Relaxed structures from a DFT study of SiI4 adsorbed on β-Si3N4(0001) with 6.0 NH2 and 6.0 NH per nm²

They can include metastable forms and reference structures, such as a clean host or a free molecule. Learned potentials proposed many of the starting structures, and made any amorphous part.

A slab (H45I4N69Si46), relaxed in r2SCAN+rVV10 with the first 60 atoms held:
164
Lattice="13.1581 0 0 -6.5791 11.3953 0 0 0 30" pbc="T T F"
H 10.907 0.976 5
H 6.859 1.361 5
H 1.971 1.461 5
H 4.328 4.775 5
H 0.28 5.159 5
H 8.55 5.26 5
H -2.251 8.573 5
H 6.859 8.957 5
H 1.971 9.058 5
H 4.546 1.866 5.36
H -0.657 2.727 5.36
H 9.268 3.005 5.359
H -2.033 5.664 5.36
H 5.922 6.525 5.36
H 2.689 6.803 5.359
H 4.546 9.463 5.36
H -0.657 10.323 5.36
H -3.89 10.602 5.359
N 8.772 0 6.197
Si 10.487 0.212 6.197
Si 7.731 1.379 6.197
Si 1.52 2.207 6.197
N -0.203 2.392 6.197
N 4.609 2.426 6.197
N 8.752 2.779 6.197
N 2.193 3.798 6.197
Si 3.908 4.011 6.197
Si 1.152 5.177 6.197
Si 8.099 6.006 6.197
N -1.97 6.225 6.197
N 6.376 6.191 6.197
N 2.173 6.577 6.197
N -4.386 7.597 6.197
Si -2.672 7.809 6.197
Si 7.731 8.975 6.197
Si 1.52 9.804 6.197
N -0.203 9.989 6.197
N 4.609 10.023 6.197
N -4.406 10.375 6.197
N 4.386 0 7.649
N 10.985 1.02 7.649
N 1.97 1.372 7.649
N 6.782 1.406 7.649
Si 5.059 1.591 7.649
Si -1.152 2.42 7.649
Si 9.251 3.586 7.649
N -2.193 3.799 7.649
N 4.406 4.818 7.649
N 0.203 5.205 7.649
N 8.549 5.171 7.649
Si -1.52 5.389 7.649
Si 5.427 6.218 7.649
Si 2.672 7.384 7.649
N 4.386 7.597 7.649
N -2.173 8.617 7.649
N 1.97 8.969 7.649
N 6.782 9.003 7.649
Si 5.059 9.188 7.649
Si -1.152 10.017 7.649
Si -3.908 11.183 7.649
N 8.772 0 9.132
Si 10.493 0.2 9.102
Si 7.738 1.39 9.101
Si 1.506 2.209 9.099
N -0.219 2.393 9.093
N 4.618 2.413 9.096
N 8.759 2.793 9.095
N 2.193 3.799 9.129
Si 3.914 3.999 9.103
Si 1.159 5.189 9.102
Si 8.085 6.007 9.102
N -1.961 6.212 9.095
N 6.36 6.189 9.095
N 2.181 6.591 9.096
N -4.386 7.597 9.131
Si -2.665 7.797 9.102
Si 7.739 8.987 9.102
Si 1.506 9.804 9.103
N -0.219 9.989 9.096
N 4.617 10.009 9.095
N -4.398 10.388 9.095
N 10.991 1.002 10.556
N 1.952 1.377 10.551
N 6.795 1.419 10.558
Si 5.074 1.587 10.558
Si -1.165 2.41 10.553
Si 9.248 3.605 10.554
N -2.193 3.801 10.645
N 4.413 4.799 10.559
N 0.217 5.22 10.556
N 8.531 5.176 10.557
Si -1.502 5.387 10.556
Si 5.417 6.205 10.558
Si 2.667 7.4 10.558
N 4.386 7.596 10.65
N -2.168 8.6 10.557
N 1.953 8.974 10.558
N 6.796 9.015 10.556
Si 5.076 9.182 10.556
Si -1.164 10.005 10.557
Si -3.914 11.199 10.557
N 4.385 0 10.652
N -0.161 2.423 11.932
N 4.564 2.448 11.944
N 8.761 2.724 11.936
N 6.422 6.217 11.941
N -2.013 6.252 11.939
N 2.172 6.526 11.941
N -0.154 10.021 11.938
N 4.567 10.048 11.939
N -4.409 10.324 11.939
Si 10.484 0.226 12.021
Si 7.733 1.362 12.012
Si 1.532 2.212 12.009
Si 3.898 4.023 12.023
Si 1.145 5.161 12.021
Si 8.117 6.008 12.021
Si -2.681 7.823 12.02
Si 7.723 8.959 12.019
Si 1.541 9.807 12.021
N 8.779 0 12.183
N 2.193 3.798 12.176
N -4.385 7.598 12.184
H 4.137 1.818 12.624
H 9.52 2.68 12.616
H -0.5 3.099 12.617
H -2.424 5.619 12.624
H 2.927 6.481 12.626
H 6.081 6.891 12.625
H 4.154 9.416 12.624
H -3.66 10.293 12.63
H -0.501 10.682 12.629
N 10.925 1.124 13.431
N 6.746 1.318 13.442
N 2.083 1.384 13.417
N 4.333 4.919 13.435
N 0.148 5.081 13.43
N 8.681 5.176 13.428
N -2.236 8.723 13.428
N 6.723 8.886 13.428
N 2.097 8.977 13.432
H 6.083 2.078 13.529
H 1.748 0.443 13.568
H 11.904 1.333 13.567
H 8.371 4.225 13.563
H 5.313 5.126 13.57
H -0.514 5.825 13.592
H 1.787 8.026 13.568
H -1.252 8.9 13.572
H 6.065 9.641 13.563
H 10.494 0.802 14.286
H 7.305 1.24 14.283
H 2.006 1.941 14.257
H 3.91 4.575 14.287
H 0.629 4.812 14.276
H 8.621 5.711 14.283
H -2.684 8.419 14.281
H 7.23 8.685 14.28
H 2.037 9.515 14.285
I 4.577 0.32 15.852
I -5.863 11.113 16.672
I 2.272 3.366 16.939
Si 2.728 0.973 17.278
I 3.233 0.602 19.635
